Relaxed structures from a DFT study of an adlayer of SiF on Pt(111)

They can include metastable forms and reference structures, such as a clean host or a free molecule. Learned potentials proposed many of the starting structures, and made any amorphous part.

A slab (FPt76Si), relaxed in rev-vdW-DF2 with the first 38 atoms held:
78
Lattice="12.1874 0 0 -6.0937 10.5546 0 0 0 25" pbc="T T F"
Pt 0 0 6
Pt 4.811 0.555 6
Pt 9.622 1.111 6
Pt 2.245 1.667 6
Pt 7.056 2.222 6
Pt -0.321 2.777 6
Pt 4.49 3.333 6
Pt 9.301 3.889 6
Pt 1.924 4.444 6
Pt 6.735 5 6
Pt -0.641 5.555 6
Pt 4.169 6.111 6
Pt -3.207 6.666 6
Pt 1.604 7.222 6
Pt 6.414 7.777 6
Pt -0.962 8.333 6
Pt 3.849 8.888 6
Pt -3.528 9.444 6
Pt 1.283 9.999 6
Pt 3.207 0.37 8.283
Pt 8.018 0.926 8.283
Pt 0.641 1.481 8.283
Pt 5.452 2.037 8.283
Pt 10.263 2.592 8.283
Pt 2.886 3.148 8.283
Pt 7.697 3.703 8.283
Pt 0.321 4.259 8.283
Pt 5.132 4.814 8.283
Pt -2.245 5.37 8.283
Pt 2.566 5.925 8.283
Pt 7.377 6.481 8.283
Pt 0 7.036 8.283
Pt 4.811 7.592 8.283
Pt -2.566 8.147 8.283
Pt 2.245 8.703 8.283
Pt -5.132 9.258 8.283
Pt -0.321 9.814 8.283
Pt 4.49 10.369 8.283
Pt 1.61 0.186 10.537
Pt 6.418 0.736 10.537
Pt 11.232 1.302 10.538
Pt 3.85 1.851 10.542
Pt 8.665 2.41 10.537
Pt 6.091 3.518 10.536
Pt 8.343 5.184 10.542
Pt 5.769 6.294 10.537
Pt -4.164 7.957 10.535
Pt 5.451 9.072 10.536
Pt -1.917 9.62 10.537
Pt 2.888 10.182 10.543
Pt 1.29 2.975 10.56
Pt -1.271 4.083 10.56
Pt 3.518 4.63 10.56
Pt 0.966 5.74 10.588
Pt -1.591 6.84 10.561
Pt 3.198 7.402 10.559
Pt 0.649 8.505 10.559
Pt 0.017 0 12.832
Pt 4.819 0.565 12.835
Pt 9.627 1.121 12.832
Pt 2.259 1.637 12.842
Pt 7.062 2.232 12.832
Pt -0.324 2.75 12.834
Pt 4.528 3.326 12.842
Pt 9.284 3.879 12.842
Pt 6.744 5.003 12.835
Pt 4.211 6.121 12.834
Pt -3.231 6.685 12.843
Pt 6.423 7.791 12.834
Pt -0.978 8.369 12.836
Pt 3.882 8.915 12.84
Pt -3.526 9.442 12.837
Pt 1.283 10.042 12.843
Pt 1.995 4.364 12.931
Pt -0.735 5.548 12.929
Pt 1.652 7.33 12.927
Si 0.975 5.751 14.44
F 0.975 5.753 16.03

A slab (FPt76Si), relaxed in rev-vdW-DF2 with the first 38 atoms held:
78
Lattice="12.1874 0 0 -6.0937 10.5546 0 0 0 25" pbc="T T F"
Pt 0 0 6
Pt 4.811 0.555 6
Pt 9.622 1.111 6
Pt 2.245 1.667 6
Pt 7.056 2.222 6
Pt -0.321 2.777 6
Pt 4.49 3.333 6
Pt 9.301 3.889 6
Pt 1.924 4.444 6
Pt 6.735 5 6
Pt -0.641 5.555 6
Pt 4.169 6.111 6
Pt -3.207 6.666 6
Pt 1.604 7.222 6
Pt 6.414 7.777 6
Pt -0.962 8.333 6
Pt 3.849 8.888 6
Pt -3.528 9.444 6
Pt 1.283 9.999 6
Pt 3.207 0.37 8.283
Pt 8.018 0.926 8.283
Pt 0.641 1.481 8.283
Pt 5.452 2.037 8.283
Pt 10.263 2.592 8.283
Pt 2.886 3.148 8.283
Pt 7.697 3.703 8.283
Pt 0.321 4.259 8.283
Pt 5.132 4.814 8.283
Pt -2.245 5.37 8.283
Pt 2.566 5.925 8.283
Pt 7.377 6.481 8.283
Pt 0 7.036 8.283
Pt 4.811 7.592 8.283
Pt -2.566 8.147 8.283
Pt 2.245 8.703 8.283
Pt -5.132 9.258 8.283
Pt -0.321 9.814 8.283
Pt 4.49 10.369 8.283
Pt 1.599 0.184 10.54
Pt 6.423 0.742 10.54
Pt 3.843 1.849 10.535
Pt 6.101 3.51 10.54
Pt 3.523 4.623 10.532
Pt 0.958 5.734 10.54
Pt 5.781 6.287 10.533
Pt -1.601 6.839 10.541
Pt 3.211 7.41 10.534
Pt -4.164 7.95 10.536
Pt 0.648 8.521 10.537
Pt 5.456 9.073 10.54
Pt -1.924 9.625 10.534
Pt 11.221 1.303 10.581
Pt 8.677 2.404 10.581
Pt 1.262 2.957 10.559
Pt -1.286 4.057 10.58
Pt 8.354 5.16 10.558
Pt 2.901 10.203 10.559
Pt 4.815 0.552 12.826
Pt 2.277 1.662 12.837
Pt 7.028 2.22 12.837
Pt 4.497 3.341 12.828
Pt 1.954 4.455 12.836
Pt 6.719 5.017 12.838
Pt -0.624 5.591 12.836
Pt 4.176 6.109 12.825
Pt -3.211 6.693 12.838
Pt 1.612 7.22 12.828
Pt 6.419 7.775 12.832
Pt -0.963 8.343 12.828
Pt 3.856 8.863 12.833
Pt -3.517 9.45 12.829
Pt 1.276 9.985 12.835
Pt -6.064 10.525 12.837
Pt 9.589 1.014 12.96
Pt -0.211 2.791 12.955
Pt 9.243 3.977 12.956
Si 10.27 2.599 14.468
F 10.269 2.599 16.058

A slab (F3Pt76Si3), relaxed in rev-vdW-DF2 with the first 38 atoms held:
82
Lattice="12.1874 0 0 -6.0937 10.5546 0 0 0 25" pbc="T T F"
Pt 0 0 6
Pt 4.811 0.555 6
Pt 9.622 1.111 6
Pt 2.245 1.667 6
Pt 7.056 2.222 6
Pt -0.321 2.777 6
Pt 4.49 3.333 6
Pt 9.301 3.889 6
Pt 1.924 4.444 6
Pt 6.735 5 6
Pt -0.641 5.555 6
Pt 4.169 6.111 6
Pt -3.207 6.666 6
Pt 1.604 7.222 6
Pt 6.414 7.777 6
Pt -0.962 8.333 6
Pt 3.849 8.888 6
Pt -3.528 9.444 6
Pt 1.283 9.999 6
Pt 3.207 0.37 8.283
Pt 8.018 0.926 8.283
Pt 0.641 1.481 8.283
Pt 5.452 2.037 8.283
Pt 10.263 2.592 8.283
Pt 2.886 3.148 8.283
Pt 7.697 3.703 8.283
Pt 0.321 4.259 8.283
Pt 5.132 4.814 8.283
Pt -2.245 5.37 8.283
Pt 2.566 5.925 8.283
Pt 7.377 6.481 8.283
Pt 0 7.036 8.283
Pt 4.811 7.592 8.283
Pt -2.566 8.147 8.283
Pt 2.245 8.703 8.283
Pt -5.132 9.258 8.283
Pt -0.321 9.814 8.283
Pt 4.49 10.369 8.283
Pt 1.243 2.904 10.533
Pt -1.324 4.085 10.52
Pt 8.317 5.248 10.534
Pt 0.977 5.692 10.521
Pt -1.563 6.882 10.522
Pt 0.715 8.51 10.533
Pt 5.456 9.069 10.528
Pt 1.595 0.162 10.582
Pt 6.456 0.764 10.594
Pt 11.142 1.308 10.554
Pt 3.852 1.803 10.595
Pt 8.581 2.447 10.591
Pt 6.058 3.542 10.594
Pt 3.535 4.532 10.591
Pt 5.763 6.315 10.576
Pt 3.241 7.321 10.552
Pt -4.107 8.029 10.553
Pt -1.845 9.678 10.593
Pt 2.915 10.182 10.575
Pt 11.78 0.052 12.849
Pt 9.27 4.103 12.829
Pt 1.771 4.302 12.828
Pt -0.631 5.56 12.835
Pt -0.743 8.267 12.827
Pt 1.774 1.573 12.906
Pt -0.565 2.827 12.866
Pt 6.894 5.475 12.907
Pt -3.033 6.868 12.86
Pt 1.704 6.982 12.864
Pt 6.683 8.12 12.853
Pt 4.032 8.485 12.852
Pt 1.632 9.631 12.91
Pt 9.38 1.302 12.993
Pt 4.136 5.793 13.004
Pt -3.237 9.573 13.001
Pt 5.356 0.43 13.088
Pt 6.91 2.745 13.079
Pt 4.137 2.936 13.083
Si 3.466 0.926 14.333
Si 7.426 0.867 14.331
Si 5.504 4.324 14.336
F 7.457 0.795 15.922
F 3.389 0.944 15.924
F 5.555 4.38 15.927

A slab (F3Pt76Si3), relaxed in rev-vdW-DF2 with the first 38 atoms held:
82
Lattice="12.1874 0 0 -6.0937 10.5546 0 0 0 25" pbc="T T F"
Pt 0 0 6
Pt 4.811 0.555 6
Pt 9.622 1.111 6
Pt 2.245 1.667 6
Pt 7.056 2.222 6
Pt -0.321 2.777 6
Pt 4.49 3.333 6
Pt 9.301 3.889 6
Pt 1.924 4.444 6
Pt 6.735 5 6
Pt -0.641 5.555 6
Pt 4.169 6.111 6
Pt -3.207 6.666 6
Pt 1.604 7.222 6
Pt 6.414 7.777 6
Pt -0.962 8.333 6
Pt 3.849 8.888 6
Pt -3.528 9.444 6
Pt 1.283 9.999 6
Pt 3.207 0.37 8.283
Pt 8.018 0.926 8.283
Pt 0.641 1.481 8.283
Pt 5.452 2.037 8.283
Pt 10.263 2.592 8.283
Pt 2.886 3.148 8.283
Pt 7.697 3.703 8.283
Pt 0.321 4.259 8.283
Pt 5.132 4.814 8.283
Pt -2.245 5.37 8.283
Pt 2.566 5.925 8.283
Pt 7.377 6.481 8.283
Pt 0 7.036 8.283
Pt 4.811 7.592 8.283
Pt -2.566 8.147 8.283
Pt 2.245 8.703 8.283
Pt -5.132 9.258 8.283
Pt -0.321 9.814 8.283
Pt 4.49 10.369 8.283
Pt 1.603 0.194 10.548
Pt 8.66 2.392 10.547
Pt 6.08 3.502 10.545
Pt 8.339 5.176 10.53
Pt 5.767 6.289 10.53
Pt -1.586 6.842 10.55
Pt -4.168 7.962 10.525
Pt 5.434 9.072 10.546
Pt 6.405 0.718 10.573
Pt 11.211 1.295 10.553
Pt 3.847 1.845 10.573
Pt 1.292 2.961 10.574
Pt -1.27 4.079 10.552
Pt 3.522 4.615 10.572
Pt 0.976 5.734 10.577
Pt 3.198 7.406 10.573
Pt 0.653 8.508 10.575
Pt -1.919 9.631 10.553
Pt 2.877 10.179 10.576
Pt 7.066 2.248 12.817
Pt -0.346 2.766 12.836
Pt 9.274 3.902 12.842
Pt 6.767 5.013 12.839
Pt 4.221 6.106 12.838
Pt -3.226 6.669 12.829
Pt 6.441 7.761 12.835
Pt -1.011 8.321 12.841
Pt -3.553 9.399 12.834
Pt 6.099 10.523 12.831
Pt 4.815 0.5 12.941
Pt 9.648 1.188 12.932
Pt 2.143 1.62 12.935
Pt 4.561 3.406 12.929
Pt 1.973 4.38 12.939
Pt -0.742 5.538 12.925
Pt 1.63 7.273 12.936
Pt 3.927 8.816 12.927
Pt 1.204 9.997 12.936
Si 3.818 1.886 14.468
Si 0.934 5.725 14.468
Si 2.902 10.171 14.462
F 3.808 1.91 16.058
F 0.931 5.722 16.058
F 2.904 10.159 16.052

A slab (F3Pt76Si3), relaxed in rev-vdW-DF2 with the first 38 atoms held:
82
Lattice="12.1874 0 0 -6.0937 10.5546 0 0 0 25" pbc="T T F"
Pt 0 0 6
Pt 4.811 0.555 6
Pt 9.622 1.111 6
Pt 2.245 1.667 6
Pt 7.056 2.222 6
Pt -0.321 2.777 6
Pt 4.49 3.333 6
Pt 9.301 3.889 6
Pt 1.924 4.444 6
Pt 6.735 5 6
Pt -0.641 5.555 6
Pt 4.169 6.111 6
Pt -3.207 6.666 6
Pt 1.604 7.222 6
Pt 6.414 7.777 6
Pt -0.962 8.333 6
Pt 3.849 8.888 6
Pt -3.528 9.444 6
Pt 1.283 9.999 6
Pt 3.207 0.37 8.283
Pt 8.018 0.926 8.283
Pt 0.641 1.481 8.283
Pt 5.452 2.037 8.283
Pt 10.263 2.592 8.283
Pt 2.886 3.148 8.283
Pt 7.697 3.703 8.283
Pt 0.321 4.259 8.283
Pt 5.132 4.814 8.283
Pt -2.245 5.37 8.283
Pt 2.566 5.925 8.283
Pt 7.377 6.481 8.283
Pt 0 7.036 8.283
Pt 4.811 7.592 8.283
Pt -2.566 8.147 8.283
Pt 2.245 8.703 8.283
Pt -5.132 9.258 8.283
Pt -0.321 9.814 8.283
Pt 4.49 10.369 8.283
Pt 1.675 0.18 10.539
Pt 6.019 3.524 10.54
Pt 8.296 5.125 10.525
Pt 5.724 6.31 10.524
Pt -4.157 7.92 10.52
Pt 5.486 9.103 10.522
Pt 6.418 0.72 10.564
Pt 11.3 1.335 10.598
Pt 3.892 1.832 10.589
Pt 8.651 2.36 10.591
Pt 1.334 2.98 10.576
Pt -1.289 4.013 10.576
Pt 3.467 4.666 10.566
Pt 0.908 5.777 10.584
Pt -1.612 6.778 10.559
Pt 3.165 7.465 10.555
Pt 0.629 8.539 10.599
Pt -1.885 9.574 10.582
Pt 2.935 10.232 10.555
Pt 6.668 2.318 12.841
Pt -3.363 6.498 12.828
Pt 6.415 7.762 12.833
Pt 4.011 9.075 12.841
Pt -5.86 10.474 12.842
Pt 2.639 1.266 12.925
Pt 8.873 3.799 12.891
Pt 6.492 5.041 12.856
Pt -0.872 5.218 12.95
Pt 4.119 6.332 12.853
Pt -3.458 9.187 12.863
Pt 1.663 10.46 12.945
Pt 5.052 0.12 13.019
Pt 4.265 3.505 12.987
Pt 1.857 4.924 12.951
Pt 1.675 7.61 12.969
Pt -1.091 7.892 13.001
Pt 10.029 1.274 13.064
Pt 0.266 2.652 13.067
Si 2.305 3.097 14.306
Si -1.577 3.303 14.299
Si 0.362 9.117 14.301
F 2.322 3.074 15.898
F -1.628 3.388 15.889
F 0.402 9.148 15.893

A slab (F3Pt76Si3), relaxed in rev-vdW-DF2 with the first 38 atoms held:
82
Lattice="12.1874 0 0 -6.0937 10.5546 0 0 0 25" pbc="T T F"
Pt 0 0 6
Pt 4.811 0.555 6
Pt 9.622 1.111 6
Pt 2.245 1.667 6
Pt 7.056 2.222 6
Pt -0.321 2.777 6
Pt 4.49 3.333 6
Pt 9.301 3.889 6
Pt 1.924 4.444 6
Pt 6.735 5 6
Pt -0.641 5.555 6
Pt 4.169 6.111 6
Pt -3.207 6.666 6
Pt 1.604 7.222 6
Pt 6.414 7.777 6
Pt -0.962 8.333 6
Pt 3.849 8.888 6
Pt -3.528 9.444 6
Pt 1.283 9.999 6
Pt 3.207 0.37 8.283
Pt 8.018 0.926 8.283
Pt 0.641 1.481 8.283
Pt 5.452 2.037 8.283
Pt 10.263 2.592 8.283
Pt 2.886 3.148 8.283
Pt 7.697 3.703 8.283
Pt 0.321 4.259 8.283
Pt 5.132 4.814 8.283
Pt -2.245 5.37 8.283
Pt 2.566 5.925 8.283
Pt 7.377 6.481 8.283
Pt 0 7.036 8.283
Pt 4.811 7.592 8.283
Pt -2.566 8.147 8.283
Pt 2.245 8.703 8.283
Pt -5.132 9.258 8.283
Pt -0.321 9.814 8.283
Pt 4.49 10.369 8.283
Pt 8.661 2.392 10.547
Pt 1.29 2.94 10.549
Pt 6.09 3.509 10.549
Pt -1.281 4.066 10.531
Pt 3.542 4.616 10.549
Pt 8.342 5.193 10.549
Pt 0.968 5.734 10.526
Pt -1.611 6.856 10.548
Pt 1.609 0.178 10.571
Pt 6.408 0.722 10.572
Pt 11.215 1.28 10.552
Pt 3.852 1.843 10.575
Pt 5.782 6.302 10.556
Pt 3.215 7.411 10.553
Pt -4.169 7.971 10.573
Pt 0.643 8.523 10.55
Pt 5.45 9.06 10.574
Pt -1.934 9.634 10.578
Pt 2.885 10.177 10.567
Pt 12.171 0.011 12.829
Pt 7.077 2.24 12.824
Pt -0.328 2.808 12.847
Pt 9.307 3.89 12.842
Pt 1.913 4.457 12.821
Pt 6.752 4.981 12.836
Pt -0.619 5.535 12.836
Pt 4.149 6.091 12.849
Pt 1.599 7.178 12.832
Pt -0.931 8.282 12.84
Pt 4.866 0.497 12.935
Pt 9.658 1.194 12.927
Pt 2.145 1.685 12.936
Pt 4.524 3.407 12.927
Pt -3.137 6.588 12.92
Pt 6.355 7.742 12.932
Pt 3.875 8.817 12.932
Pt -3.499 9.501 12.94
Pt 1.236 9.964 12.936
Si 3.841 1.855 14.464
Si -4.151 7.932 14.469
Si 2.911 10.202 14.477
F 3.836 1.853 16.054
F -4.142 7.927 16.06
F 2.922 10.215 16.066

A slab (F6Pt76Si6), relaxed in rev-vdW-DF2 with the first 38 atoms held:
88
Lattice="12.1874 0 0 -6.0937 10.5546 0 0 0 25" pbc="T T F"
Pt 0 0 6
Pt 4.811 0.555 6
Pt 9.622 1.111 6
Pt 2.245 1.667 6
Pt 7.056 2.222 6
Pt -0.321 2.777 6
Pt 4.49 3.333 6
Pt 9.301 3.889 6
Pt 1.924 4.444 6
Pt 6.735 5 6
Pt -0.641 5.555 6
Pt 4.169 6.111 6
Pt -3.207 6.666 6
Pt 1.604 7.222 6
Pt 6.414 7.777 6
Pt -0.962 8.333 6
Pt 3.849 8.888 6
Pt -3.528 9.444 6
Pt 1.283 9.999 6
Pt 3.207 0.37 8.283
Pt 8.018 0.926 8.283
Pt 0.641 1.481 8.283
Pt 5.452 2.037 8.283
Pt 10.263 2.592 8.283
Pt 2.886 3.148 8.283
Pt 7.697 3.703 8.283
Pt 0.321 4.259 8.283
Pt 5.132 4.814 8.283
Pt -2.245 5.37 8.283
Pt 2.566 5.925 8.283
Pt 7.377 6.481 8.283
Pt 0 7.036 8.283
Pt 4.811 7.592 8.283
Pt -2.566 8.147 8.283
Pt 2.245 8.703 8.283
Pt -5.132 9.258 8.283
Pt -0.321 9.814 8.283
Pt 4.49 10.369 8.283
Pt 1.684 0.191 10.527
Pt 6.029 3.553 10.546
Pt 5.726 6.311 10.54
Pt -4.17 7.905 10.53
Pt 5.499 9.09 10.523
Pt -1.879 9.544 10.55
Pt 6.429 0.723 10.559
Pt 11.262 1.324 10.631
Pt 3.912 1.848 10.594
Pt 8.651 2.361 10.62
Pt 1.335 2.982 10.563
Pt -1.3 4.008 10.562
Pt 3.46 4.693 10.592
Pt 8.306 5.09 10.573
Pt 0.916 5.774 10.572
Pt -1.597 6.787 10.608
Pt 3.161 7.466 10.607
Pt 0.642 8.531 10.628
Pt 2.922 10.227 10.565
Pt -3.358 6.495 12.804
Pt 4.067 9.116 12.82
Pt -3.403 9.186 12.841
Pt -5.814 10.5 12.816
Pt 5.013 0.074 12.94
Pt 6.468 2.299 12.886
Pt 6.52 5.013 12.929
Pt 4.077 6.353 12.948
Pt 6.477 7.844 12.94
Pt 2.658 1.268 12.954
Pt 0.297 2.641 13.035
Pt 4.178 3.568 13.019
Pt 1.791 4.964 13.017
Pt -0.977 5.155 12.981
Pt 1.696 10.525 13.027
Pt 8.861 3.727 13.073
Pt 1.735 7.785 13.124
Pt -1.054 7.858 13.234
Pt 10.172 1.26 13.354
Si 2.276 3.084 14.336
Si 8.149 1.861 14.404
Si -1.432 3.344 14.413
Si 0.449 6.318 14.397
Si 0.279 9.347 14.392
Si 5.707 6.417 14.55
F 2.256 3.07 15.929
F 7.963 1.922 15.985
F -1.398 3.487 16
F 0.472 6.235 15.988
F 0.323 9.455 15.981
F 5.735 6.421 16.136

A slab (F6Pt76Si6), relaxed in rev-vdW-DF2 with the first 38 atoms held:
88
Lattice="12.1874 0 0 -6.0937 10.5546 0 0 0 25" pbc="T T F"
Pt 0 0 6
Pt 4.811 0.555 6
Pt 9.622 1.111 6
Pt 2.245 1.667 6
Pt 7.056 2.222 6
Pt -0.321 2.777 6
Pt 4.49 3.333 6
Pt 9.301 3.889 6
Pt 1.924 4.444 6
Pt 6.735 5 6
Pt -0.641 5.555 6
Pt 4.169 6.111 6
Pt -3.207 6.666 6
Pt 1.604 7.222 6
Pt 6.414 7.777 6
Pt -0.962 8.333 6
Pt 3.849 8.888 6
Pt -3.528 9.444 6
Pt 1.283 9.999 6
Pt 3.207 0.37 8.283
Pt 8.018 0.926 8.283
Pt 0.641 1.481 8.283
Pt 5.452 2.037 8.283
Pt 10.263 2.592 8.283
Pt 2.886 3.148 8.283
Pt 7.697 3.703 8.283
Pt 0.321 4.259 8.283
Pt 5.132 4.814 8.283
Pt -2.245 5.37 8.283
Pt 2.566 5.925 8.283
Pt 7.377 6.481 8.283
Pt 0 7.036 8.283
Pt 4.811 7.592 8.283
Pt -2.566 8.147 8.283
Pt 2.245 8.703 8.283
Pt -5.132 9.258 8.283
Pt -0.321 9.814 8.283
Pt 4.49 10.369 8.283
Pt 11.28 1.3 10.544
Pt 8.635 2.308 10.544
Pt 3.493 4.64 10.522
Pt 0.925 5.803 10.546
Pt 5.767 6.235 10.524
Pt 3.242 7.432 10.537
Pt 1.631 0.159 10.639
Pt 6.404 0.678 10.637
Pt 3.786 1.82 10.556
Pt 1.253 2.96 10.587
Pt 6.065 3.406 10.56
Pt -1.341 4.116 10.556
Pt 8.322 5.122 10.557
Pt -1.619 6.9 10.602
Pt -4.138 7.919 10.553
Pt 0.687 8.563 10.589
Pt 5.521 9.081 10.6
Pt -1.918 9.618 10.596
Pt 2.939 10.179 10.652
Pt 4.225 3.341 12.814
Pt 1.851 4.634 12.807
Pt 6.584 4.758 12.833
Pt 6.53 7.466 12.802
Pt -0.44 3.265 12.908
Pt 9.045 3.51 12.877
Pt -0.589 5.904 12.939
Pt 4.226 6 12.939
Pt 1.723 7.345 12.907
Pt 4.135 8.805 12.94
Pt 4.191 0.602 13.002
Pt 10.196 0.969 12.974
Pt -0.566 8.749 13.049
Pt 6.576 2.044 13.095
Pt -3.336 6.104 13.09
Pt -3.266 8.775 13.072
Pt -5.675 10.148 13.151
Pt 1.873 1.978 13.279
Pt 1.807 10.152 13.328
Si 8.509 1.771 14.346
Si 2.401 0.018 14.445
Si 5.93 0.1 14.425
Si -0.21 1.512 14.397
Si -1.826 7.294 14.377
Si 3.324 7.374 14.537
F 8.583 1.9 15.933
F 5.772 0.13 16.01
F -0.333 1.529 15.984
F -1.755 7.341 15.968
F -3.614 10.483 16.033
F 3.305 7.355 16.123

A slab (F6Pt76Si6), relaxed in rev-vdW-DF2 with the first 38 atoms held:
88
Lattice="12.1874 0 0 -6.0937 10.5546 0 0 0 25" pbc="T T F"
Pt 0 0 6
Pt 4.811 0.555 6
Pt 9.622 1.111 6
Pt 2.245 1.667 6
Pt 7.056 2.222 6
Pt -0.321 2.777 6
Pt 4.49 3.333 6
Pt 9.301 3.889 6
Pt 1.924 4.444 6
Pt 6.735 5 6
Pt -0.641 5.555 6
Pt 4.169 6.111 6
Pt -3.207 6.666 6
Pt 1.604 7.222 6
Pt 6.414 7.777 6
Pt -0.962 8.333 6
Pt 3.849 8.888 6
Pt -3.528 9.444 6
Pt 1.283 9.999 6
Pt 3.207 0.37 8.283
Pt 8.018 0.926 8.283
Pt 0.641 1.481 8.283
Pt 5.452 2.037 8.283
Pt 10.263 2.592 8.283
Pt 2.886 3.148 8.283
Pt 7.697 3.703 8.283
Pt 0.321 4.259 8.283
Pt 5.132 4.814 8.283
Pt -2.245 5.37 8.283
Pt 2.566 5.925 8.283
Pt 7.377 6.481 8.283
Pt 0 7.036 8.283
Pt 4.811 7.592 8.283
Pt -2.566 8.147 8.283
Pt 2.245 8.703 8.283
Pt -5.132 9.258 8.283
Pt -0.321 9.814 8.283
Pt 4.49 10.369 8.283
Pt 6.018 3.514 10.522
Pt 5.728 6.312 10.503
Pt -4.15 7.915 10.524
Pt 5.487 9.12 10.517
Pt 1.676 0.191 10.568
Pt 6.414 0.723 10.559
Pt 8.655 2.368 10.626
Pt 1.334 2.969 10.566
Pt -1.29 4.006 10.555
Pt 3.455 4.667 10.574
Pt 8.321 5.089 10.554
Pt 0.911 5.78 10.558
Pt -1.595 6.792 10.626
Pt 3.143 7.48 10.573
Pt 0.619 8.54 10.636
Pt -1.905 9.554 10.567
Pt 2.909 10.242 10.571
Pt 11.271 1.325 10.65
Pt 3.874 1.827 10.665
Pt 6.468 5.037 12.808
Pt -3.399 6.434 12.826
Pt 4.123 6.359 12.828
Pt 6.42 7.737 12.818
Pt 4.048 9.065 12.829
Pt 5.039 0.034 12.941
Pt 6.44 2.303 12.9
Pt -3.377 9.078 12.911
Pt -5.887 10.459 12.899
Pt 0.3 2.656 13.039
Pt 4.191 3.618 13.049
Pt 1.804 4.988 12.976
Pt -1 5.122 12.983
Pt 1.686 10.505 13.027
Pt 2.692 1.288 13.119
Pt 8.81 3.727 13.107
Pt 1.741 7.766 13.134
Pt 10.137 1.269 13.339
Pt -1.047 7.807 13.272
Si 8.115 1.838 14.413
Si 2.269 3.187 14.368
Si -1.452 3.319 14.417
Si 0.449 6.28 14.395
Si 0.287 9.314 14.407
Si -4.34 10.275 14.571
F 7.944 1.871 15.996
F 2.198 3.214 15.961
F -1.411 3.456 16.004
F 0.495 6.167 15.983
F 0.334 9.432 15.996
F -4.43 10.207 16.154

A slab (F6Pt76Si6), relaxed in rev-vdW-DF2 with the first 38 atoms held:
88
Lattice="12.1874 0 0 -6.0937 10.5546 0 0 0 25" pbc="T T F"
Pt 0 0 6
Pt 4.811 0.555 6
Pt 9.622 1.111 6
Pt 2.245 1.667 6
Pt 7.056 2.222 6
Pt -0.321 2.777 6
Pt 4.49 3.333 6
Pt 9.301 3.889 6
Pt 1.924 4.444 6
Pt 6.735 5 6
Pt -0.641 5.555 6
Pt 4.169 6.111 6
Pt -3.207 6.666 6
Pt 1.604 7.222 6
Pt 6.414 7.777 6
Pt -0.962 8.333 6
Pt 3.849 8.888 6
Pt -3.528 9.444 6
Pt 1.283 9.999 6
Pt 3.207 0.37 8.283
Pt 8.018 0.926 8.283
Pt 0.641 1.481 8.283
Pt 5.452 2.037 8.283
Pt 10.263 2.592 8.283
Pt 2.886 3.148 8.283
Pt 7.697 3.703 8.283
Pt 0.321 4.259 8.283
Pt 5.132 4.814 8.283
Pt -2.245 5.37 8.283
Pt 2.566 5.925 8.283
Pt 7.377 6.481 8.283
Pt 0 7.036 8.283
Pt 4.811 7.592 8.283
Pt -2.566 8.147 8.283
Pt 2.245 8.703 8.283
Pt -5.132 9.258 8.283
Pt -0.321 9.814 8.283
Pt 4.49 10.369 8.283
Pt 3.812 1.791 10.515
Pt -1.28 4.061 10.533
Pt 3.558 4.579 10.549
Pt 1 5.722 10.523
Pt 5.809 6.248 10.549
Pt -1.585 6.872 10.548
Pt -4.195 7.94 10.526
Pt -1.941 9.588 10.545
Pt 1.513 0.185 10.574
Pt 6.423 0.696 10.6
Pt 11.196 1.281 10.626
Pt 8.638 2.402 10.597
Pt 1.275 2.976 10.573
Pt 8.325 5.185 10.572
Pt 3.26 7.378 10.593
Pt 0.681 8.542 10.571
Pt 2.922 10.179 10.59
Pt 6.144 3.472 10.653
Pt 5.42 9.063 10.657
Pt 4.469 3.066 12.796
Pt 9.427 4.123 12.813
Pt -0.601 5.644 12.811
Pt 1.521 7.14 12.8
Pt -3.702 9.425 12.784
Pt 4.468 0.439 12.866
Pt 2.144 1.684 12.914
Pt -0.306 2.956 12.924
Pt 4.557 5.657 12.88
Pt -3.053 6.801 12.915
Pt 6.511 7.616 12.877
Pt 9.595 1.385 13.008
Pt 2.024 4.462 13.015
Pt -0.878 8.39 12.986
Pt 1.782 9.801 13.071
Pt 6.807 1.706 13.153
Pt 3.969 8.237 13.214
Pt 5.862 10.358 13.184
Pt 6.831 4.431 13.422
Si 8.351 2.868 14.444
Si 2.936 6.265 14.37
Si 3.784 10.147 14.442
Si -0.077 10.183 14.358
Si 0.529 1.522 14.508
Si 7.526 6.33 14.484
F -0.161 10.204 15.949
F 8.588 2.851 16.019
F 2.892 6.249 15.96
F 3.713 10.25 16.031
F 0.555 1.636 16.092
F 7.595 6.558 16.058
